Relaxed structures from a DFT study of interstitial Zn at the Ga core of the 30° Shockley partial in GaAs (F-43m)

They can include metastable forms and reference structures, such as a clean host or a free molecule. Learned potentials proposed many of the starting structures, and made any amorphous part.

The defect in the dipole's cell (As288Ga288Zn, charge +2), relaxed in r2SCAN:
577
Lattice="21.4436 -19.6645 0.9696 20.3312 19.6645 -0.8532 0 0 16.0337" pbc="T T T"
As 12.493 9.403 -0.353
Ga 28.718 10.224 -0.28
As 17.191 6.133 -0.178
Ga 26.446 6.947 -0.195
As 19.485 9.396 -0.159
As 26.421 9.394 -0.203
Ga 14.828 10.208 -0.231
Ga 21.799 10.211 -0.153
As 14.854 12.672 -0.206
As 21.907 2.853 -0.064
Ga 17.256 3.682 -0.112
Ga 24.205 3.676 -0.086
As 24.145 6.126 -0.144
Ga 19.509 6.943 -0.145
As 21.802 12.664 -0.119
Ga 17.187 13.483 -0.128
Ga 24.111 13.481 -0.146
As 24.135 15.934 -0.072
As 17.251 15.943 -0.04
Ga 19.584 16.779 -0.017
As 12.967 -0.457 0.148
As 19.728 -0.414 0.074
Ga 15.211 0.413 0.06
Ga 22.029 0.403 0.057
As 17.562 -3.682 0.218
Ga 19.866 -2.864 0.187
Ga 12.986 -2.917 0.293
Ga 26.855 -2.874 0.262
As 29.298 -6.938 0.412
As 31.661 -3.59 0.417
Ga 10.728 -6.303 0.474
Ga 31.629 -6.088 0.506
As 10.755 -3.895 0.481
As 8.39 -7.008 0.601
Ga 6.098 -2.897 0.724
Ga 34.04 -2.877 0.855
As 6.138 -0.425 0.862
Ga 3.902 0.445 0.968
As 41.223 -0.421 1.104
Ga 38.94 0.422 1.176
As 4.22 2.886 1.207
As 34.409 -0.449 1.325
Ga 32.271 0.662 1.345
Ga 6.583 3.685 1.272
As 6.636 6.142 1.375
Ga 34.539 3.79 1.503
As 34.542 6.218 1.539
Ga 8.981 6.923 1.564
Ga 11.326 10.242 1.626
As 11.425 2.807 1.689
As 32.237 3.049 1.705
As 13.687 6.128 1.728
Ga 29.897 7.01 1.7
As 29.89 9.444 1.706
As 9.579 -0.621 1.769
Ga 13.74 3.672 1.804
As 27.615 6.142 1.799
Ga 16.014 6.943 1.81
As 15.998 9.4 1.788
As 22.955 9.393 1.847
Ga 18.323 10.211 1.842
Ga 25.263 10.208 1.81
As 25.259 12.657 1.839
As 18.428 2.858 1.916
As 25.372 2.857 1.921
Ga 20.736 3.675 1.927
Ga 27.658 3.692 1.855
As 20.673 6.126 1.867
Ga 22.982 6.943 1.858
As 18.339 12.667 1.877
Ga 20.658 13.487 1.896
As 30.18 -0.382 2.016
Ga 25.509 0.408 2.047
As 20.709 15.943 1.979
Ga 23.026 16.776 1.961
As 16.276 -0.415 2.119
As 23.216 -0.42 2.067
Ga 11.763 0.395 2.082
Ga 18.572 0.41 2.075
As 18.736 -16.781 2.214
Ga 21.053 -15.95 2.179
As 21.043 -3.683 2.199
Ga 16.408 -2.866 2.223
Ga 23.353 -2.871 2.205
As 21.112 -13.496 2.256
Ga 23.434 -12.679 2.267
Ga 16.518 -12.648 2.316
As 16.509 -10.205 2.339
As 23.454 -10.223 2.296
Ga 18.819 -9.395 2.296
Ga 25.78 -9.412 2.341
As 25.775 -6.951 2.316
As 18.792 -6.946 2.28
Ga 21.103 -6.135 2.265
As 14.116 -3.702 2.312
As 28.073 -3.667 2.3
Ga 14.156 -6.154 2.357
Ga 28.102 -6.134 2.389
Ga 9.554 -3.009 2.412
Ga 30.404 -2.83 2.354
As 30.448 -10.264 2.493
Ga 11.875 -9.431 2.472
As 11.861 -6.992 2.5
As 32.792 -6.943 2.549
Ga 7.229 -6.196 2.618
As 7.248 -3.754 2.673
Ga 35.137 -6.176 2.765
Ga 7.49 0.414 2.751
As 35.198 -3.718 2.857
Ga 37.548 -2.89 2.945
As 2.836 -0.424 2.978
Ga 0.558 0.425 3.038
As 37.797 -0.431 3.168
Ga 35.547 0.443 3.32
As 7.795 2.826 3.265
As 35.63 2.908 3.479
Ga 10.169 3.582 3.615
As 10.162 6.068 3.601
Ga 33.381 7.002 3.567
Ga 31.06 3.81 3.732
As 31.062 6.234 3.682
Ga 12.49 6.924 3.706
As 12.493 9.399 3.657
Ga 28.727 10.241 3.723
As 17.186 6.126 3.832
Ga 26.449 6.958 3.807
As 19.486 9.395 3.849
As 26.427 9.406 3.802
Ga 14.826 10.208 3.783
As 14.85 12.671 3.812
As 14.924 2.853 3.851
As 21.909 2.856 3.939
As 28.817 2.885 3.859
Ga 17.248 3.672 3.9
Ga 24.204 3.681 3.915
As 24.149 6.131 3.86
Ga 19.506 6.94 3.864
Ga 21.802 10.213 3.856
As 21.813 12.669 3.889
Ga 17.18 13.482 3.884
Ga 24.127 13.491 3.862
As 24.178 15.948 3.935
Ga 28.981 0.436 4.02
As 17.238 15.94 3.975
Ga 19.568 16.773 3.998
As 19.758 -0.418 4.071
As 26.69 -0.414 4.059
Ga 15.056 0.41 4.093
Ga 22.045 0.406 4.051
As 22.188 -16.78 4.176
Ga 24.518 -15.951 4.189
Ga 17.604 -15.939 4.24
As 17.576 -3.688 4.224
As 24.537 -3.686 4.228
Ga 19.876 -2.868 4.192
As 12.732 -0.435 4.204
As 17.651 -13.486 4.305
As 24.585 -13.497 4.274
Ga 19.963 -12.67 4.269
Ga 26.918 -12.688 4.339
As 19.972 -10.217 4.297
Ga 22.289 -9.404 4.296
As 15.327 -6.959 4.345
As 22.27 -6.95 4.278
Ga 17.632 -6.138 4.285
Ga 24.59 -6.142 4.303
Ga 12.94 -2.882 4.305
Ga 26.854 -2.866 4.265
As 13.049 -10.232 4.441
As 26.949 -10.227 4.359
Ga 15.352 -9.404 4.356
As 29.294 -6.942 4.421
As 31.655 -3.598 4.43
Ga 29.283 -9.418 4.469
Ga 10.669 -6.135 4.491
Ga 31.622 -6.085 4.516
As 10.636 -3.659 4.505
As 8.38 -6.982 4.607
Ga 6.168 -2.901 4.727
Ga 34.032 -2.852 4.848
As 6.412 -0.438 4.823
Ga 4.087 0.417 4.945
As 41.172 -0.428 5.133
As 34.272 -0.419 5.195
Ga 38.9 0.42 5.204
As 4.248 2.873 5.208
Ga 6.597 3.675 5.267
As 6.646 6.136 5.372
Ga 34.511 3.8 5.502
Zn 32.212 0.659 5.627
As 34.542 6.227 5.552
Ga 8.986 6.923 5.566
Ga 11.326 10.242 5.633
As 11.384 2.784 5.72
As 32.23 3.024 5.68
As 13.675 6.111 5.741
Ga 29.892 7.022 5.697
As 29.886 9.453 5.71
Ga 13.722 3.647 5.822
Ga 27.639 3.707 5.849
As 27.609 6.155 5.803
Ga 16.006 6.932 5.821
As 15.995 9.392 5.798
Ga 25.262 10.204 5.818
As 18.433 2.857 5.922
As 25.359 2.86 5.924
Ga 20.74 3.674 5.932
As 20.676 6.125 5.874
Ga 22.984 6.94 5.865
As 22.956 9.39 5.855
Ga 18.321 10.206 5.85
As 18.341 12.664 5.883
As 25.255 12.651 5.853
Ga 20.661 13.486 5.902
As 30.143 -0.405 6.043
Ga 18.589 0.409 6.049
Ga 25.479 0.408 6.03
As 20.716 15.943 5.98
Ga 23.033 16.782 5.957
As 16.3 -0.421 6.067
As 23.193 -0.422 6.071
As 18.729 -16.782 6.224
Ga 21.045 -15.949 6.192
As 21.039 -3.684 6.211
Ga 16.41 -2.871 6.216
Ga 23.348 -2.872 6.21
As 21.106 -13.496 6.266
Ga 23.426 -12.676 6.277
Ga 16.517 -12.644 6.323
As 23.448 -10.223 6.304
Ga 18.819 -9.394 6.307
As 25.765 -6.959 6.324
As 18.79 -6.945 6.293
Ga 21.102 -6.136 6.276
As 14.118 -3.706 6.29
As 28.052 -3.688 6.305
Ga 30.367 -2.833 6.347
Ga 11.626 0.383 6.278
As 16.509 -10.202 6.353
Ga 11.874 -9.433 6.443
Ga 25.774 -9.417 6.351
As 11.864 -6.996 6.441
Ga 14.161 -6.156 6.35
Ga 28.09 -6.147 6.396
As 30.449 -10.265 6.498
As 32.788 -6.944 6.555
Ga 7.226 -6.21 6.64
Ga 9.523 -3.007 6.63
As 7.225 -3.772 6.721
Ga 35.127 -6.16 6.775
As 35.177 -3.697 6.865
As 2.867 -0.416 6.924
Ga 37.529 -2.886 6.954
Ga 0.579 0.423 7.004
Ga 7.352 0.434 6.951
As 37.705 -0.423 7.179
Ga 35.42 0.436 7.23
As 9.517 -0.615 7.261
As 7.759 2.852 7.294
As 35.61 2.894 7.464
Ga 10.148 3.6 7.638
Ga 31.036 3.827 7.643
As 10.154 6.079 7.613
Ga 33.369 7.023 7.569
As 31.05 6.25 7.687
Ga 12.488 6.927 7.715
As 12.493 9.401 7.664
Ga 28.72 10.223 7.735
As 28.797 2.896 7.845
As 17.193 6.131 7.839
Ga 26.444 6.953 7.815
As 26.421 9.398 7.813
Ga 14.826 10.212 7.789
As 14.851 12.677 7.814
Ga 28.87 0.442 7.918
As 14.947 2.851 7.859
Ga 17.258 3.681 7.906
Ga 24.2 3.676 7.924
As 24.145 6.126 7.87
Ga 19.511 6.941 7.871
As 19.487 9.394 7.857
Ga 21.801 10.208 7.864
As 21.805 12.662 7.898
Ga 17.184 13.485 7.888
Ga 24.114 13.478 7.871
As 24.138 15.931 7.945
As 21.903 2.853 7.951
As 17.246 15.944 7.972
Ga 19.58 16.78 8
As 19.726 -0.415 8.086
As 26.617 -0.423 8.054
Ga 15.214 0.413 8.077
Ga 22.026 0.402 8.063
As 22.195 -16.783 8.178
Ga 24.526 -15.955 8.189
Ga 17.59 -15.95 8.243
As 17.562 -3.682 8.235
As 24.526 -3.693 8.236
Ga 19.865 -2.865 8.202
As 12.969 -0.457 8.166
As 17.642 -13.496 8.311
As 24.587 -13.501 8.275
Ga 19.956 -12.677 8.278
Ga 26.923 -12.7 8.341
As 19.969 -10.223 8.306
Ga 22.285 -9.41 8.306
As 22.266 -6.956 8.287
Ga 17.622 -6.133 8.296
Ga 24.584 -6.148 8.311
Ga 12.987 -2.917 8.311
Ga 26.838 -2.872 8.262
As 26.949 -10.236 8.365
Ga 15.341 -9.398 8.364
As 15.314 -6.95 8.357
As 29.288 -6.95 8.428
As 31.632 -3.612 8.423
As 13.028 -10.201 8.452
Ga 29.281 -9.425 8.477
Ga 10.729 -6.303 8.492
Ga 31.617 -6.098 8.522
As 10.757 -3.895 8.499
As 8.392 -7.008 8.618
Ga 6.101 -2.899 8.741
Ga 33.988 -2.853 8.857
As 6.143 -0.427 8.88
Ga 3.908 0.444 8.986
As 41.195 -0.419 9.121
As 34.212 -0.393 9.235
Ga 38.9 0.418 9.178
As 4.223 2.885 9.226
Ga 6.584 3.685 9.29
As 6.637 6.142 9.393
Ga 34.505 3.766 9.491
As 34.529 6.201 9.546
As 32.178 3.062 9.635
Ga 8.982 6.922 9.582
Ga 11.327 10.238 9.643
As 11.427 2.807 9.706
As 13.688 6.128 9.745
Ga 29.892 7.017 9.709
As 29.888 9.449 9.728
As 9.582 -0.622 9.787
Ga 13.742 3.672 9.821
Ga 27.642 3.708 9.849
As 27.609 6.154 9.815
Ga 16.015 6.942 9.827
As 16 9.399 9.804
Ga 25.264 10.207 9.828
As 29.998 -0.434 9.925
Ga 32.137 0.669 9.925
As 18.43 2.856 9.935
As 25.363 2.86 9.935
Ga 20.739 3.673 9.945
As 20.675 6.124 9.885
Ga 22.984 6.941 9.875
As 22.957 9.392 9.865
Ga 18.324 10.21 9.858
As 18.341 12.666 9.89
As 25.261 12.656 9.858
Ga 20.66 13.486 9.912
Ga 25.475 0.409 10.048
As 20.712 15.942 9.992
Ga 23.028 16.775 9.976
As 16.279 -0.415 10.137
As 23.192 -0.424 10.083
Ga 11.766 0.395 10.099
Ga 18.577 0.409 10.093
As 18.727 -16.786 10.225
Ga 21.047 -15.954 10.196
As 21.038 -3.687 10.217
Ga 16.41 -2.866 10.241
Ga 23.346 -2.874 10.22
As 21.106 -13.501 10.272
Ga 16.506 -12.658 10.326
Ga 23.429 -12.685 10.284
As 23.448 -10.229 10.313
Ga 18.814 -9.401 10.312
As 18.788 -6.951 10.297
As 25.763 -6.962 10.332
Ga 21.099 -6.139 10.282
As 14.117 -3.702 10.33
As 28.037 -3.688 10.31
Ga 30.356 -2.856 10.341
As 16.502 -10.213 10.355
Ga 25.773 -9.42 10.357
Ga 14.157 -6.153 10.375
Ga 28.087 -6.151 10.403
Ga 9.556 -3.009 10.43
As 30.448 -10.265 10.51
Ga 11.875 -9.431 10.491
As 11.861 -6.992 10.52
As 32.791 -6.946 10.561
Ga 7.231 -6.198 10.635
As 7.25 -3.755 10.691
Ga 35.129 -6.157 10.778
Ga 7.494 0.413 10.768
As 35.178 -3.685 10.86
Ga 37.54 -2.896 10.954
As 2.834 -0.425 10.99
Ga 0.555 0.424 11.043
As 37.746 -0.435 11.177
Ga 35.471 0.41 11.257
As 7.796 2.826 11.283
As 35.604 2.88 11.469
Ga 10.17 3.583 11.633
As 10.163 6.068 11.619
Ga 33.385 6.992 11.576
Ga 31.034 3.832 11.668
As 31.058 6.248 11.708
Ga 12.491 6.923 11.724
As 12.494 9.399 11.674
Ga 28.726 10.242 11.744
As 17.187 6.125 11.848
Ga 26.448 6.957 11.827
As 26.427 9.405 11.823
Ga 14.826 10.21 11.795
As 14.85 12.676 11.818
Ga 28.882 0.441 11.917
As 14.925 2.853 11.869
As 28.801 2.892 11.857
Ga 17.25 3.671 11.918
Ga 24.207 3.681 11.936
As 24.149 6.131 11.88
Ga 19.507 6.94 11.881
As 19.487 9.395 11.865
Ga 21.803 10.212 11.873
As 21.814 12.669 11.905
Ga 17.183 13.479 11.896
Ga 24.127 13.49 11.879
As 21.912 2.855 11.961
As 17.242 15.937 11.98
As 24.179 15.948 11.951
Ga 19.57 16.773 12.008
As 19.759 -0.419 12.094
As 26.628 -0.426 12.08
Ga 15.058 0.41 12.111
Ga 22.046 0.405 12.078
As 22.187 -16.781 12.19
Ga 17.589 -15.951 12.245
Ga 24.518 -15.951 12.205
As 17.576 -3.69 12.242
As 24.527 -3.693 12.248
Ga 19.876 -2.87 12.212
As 12.733 -0.435 12.221
As 17.637 -13.498 12.316
As 24.585 -13.497 12.29
Ga 19.954 -12.678 12.284
As 19.965 -10.224 12.314
Ga 22.284 -9.41 12.313
As 22.265 -6.955 12.296
Ga 17.631 -6.141 12.303
Ga 24.585 -6.149 12.321
Ga 12.94 -2.882 12.322
Ga 26.842 -2.875 12.28
Ga 26.918 -12.689 12.355
As 26.949 -10.227 12.376
Ga 15.351 -9.409 12.372
As 15.327 -6.963 12.363
As 29.291 -6.943 12.435
As 31.639 -3.602 12.426
Ga 32.255 0.699 12.374
As 13.049 -10.241 12.459
Ga 29.283 -9.42 12.486
Ga 10.669 -6.135 12.51
Ga 31.622 -6.098 12.526
As 10.636 -3.659 12.523
As 8.38 -6.982 12.628
Ga 6.168 -2.901 12.743
As 6.411 -0.438 12.838
Ga 34.004 -2.875 12.872
Ga 4.086 0.418 12.958
As 41.167 -0.426 13.134
Ga 38.897 0.429 13.193
As 4.249 2.874 13.223
As 34.28 -0.416 13.346
Ga 6.598 3.675 13.283
As 6.647 6.137 13.389
Ga 34.537 3.755 13.513
As 34.529 6.191 13.567
Ga 8.987 6.924 13.583
Ga 11.328 10.243 13.65
As 11.384 2.784 13.737
As 32.216 2.984 13.678
Ga 29.886 7.022 13.72
As 29.886 9.452 13.731
Ga 13.721 3.647 13.839
As 13.676 6.111 13.758
As 27.61 6.145 13.826
Ga 16.006 6.933 13.835
As 15.996 9.393 13.81
Ga 25.261 10.204 13.837
As 30.131 -0.394 13.944
As 18.434 2.857 13.94
As 25.369 2.86 13.949
Ga 27.654 3.695 13.876
As 20.676 6.125 13.892
Ga 22.983 6.941 13.884
As 22.955 9.391 13.874
Ga 18.321 10.207 13.866
As 18.34 12.665 13.899
As 25.253 12.651 13.872
Ga 20.661 13.487 13.916
Ga 20.741 3.674 13.952
As 20.715 15.944 13.993
Ga 23.032 16.783 13.971
As 16.3 -0.421 14.086
As 23.199 -0.423 14.103
Ga 18.589 0.409 14.07
Ga 25.484 0.411 14.074
As 18.722 -16.778 14.233
Ga 21.043 -15.947 14.203
As 21.04 -3.686 14.231
Ga 16.41 -2.872 14.234
Ga 23.349 -2.874 14.234
As 21.105 -13.495 14.28
Ga 16.508 -12.664 14.339
Ga 23.427 -12.674 14.293
As 23.451 -10.219 14.321
Ga 18.814 -9.403 14.324
As 18.787 -6.952 14.311
As 25.774 -6.95 14.341
Ga 21.1 -6.139 14.294
As 14.118 -3.708 14.307
As 28.064 -3.667 14.322
Ga 11.625 0.383 14.294
As 16.502 -10.217 14.369
Ga 25.779 -9.411 14.368
Ga 14.161 -6.158 14.367
Ga 28.102 -6.136 14.414
Ga 30.397 -2.846 14.367
As 30.45 -10.263 14.515
Ga 11.876 -9.437 14.46
As 11.864 -6.999 14.458
As 32.792 -6.94 14.57
Ga 9.521 -3.007 14.647
Ga 7.223 -6.209 14.658
As 7.223 -3.771 14.738
Ga 35.136 -6.167 14.786
As 35.193 -3.699 14.873
As 2.866 -0.415 14.934
Ga 32.178 0.686 14.928
Ga 37.55 -2.896 14.966
Ga 0.578 0.426 15.01
Ga 7.349 0.435 14.967
As 37.777 -0.435 15.189
As 9.514 -0.614 15.277
As 7.758 2.853 15.31
Ga 35.531 0.44 15.372
As 35.623 2.9 15.502
As 10.154 6.08 15.629
Ga 33.383 7.017 15.591
Ga 10.148 3.601 15.654
As 31.063 6.244 15.699
Ga 12.487 6.928 15.732
Ga 31.049 3.825 15.769
As 14.945 2.851 15.875
As 28.818 2.871 15.878
Ga 28.941 0.413 16.022
As 26.664 -0.426 16.083
As 22.193 -16.78 16.19
Ga 24.525 -15.953 16.203
Ga 17.606 -15.943 16.265
As 17.646 -13.492 16.33
As 24.589 -13.498 16.29
Ga 19.961 -12.674 16.295
As 19.972 -10.221 16.323
Ga 22.289 -9.407 16.323
As 22.272 -6.953 16.304
Ga 17.622 -6.134 16.313
Ga 24.591 -6.144 16.33
As 24.538 -3.689 16.256
Ga 26.925 -12.696 16.357
As 26.953 -10.23 16.382
Ga 15.343 -9.4 16.381
As 15.314 -6.952 16.373
As 13.031 -10.206 16.467
Ga 29.286 -9.418 16.493
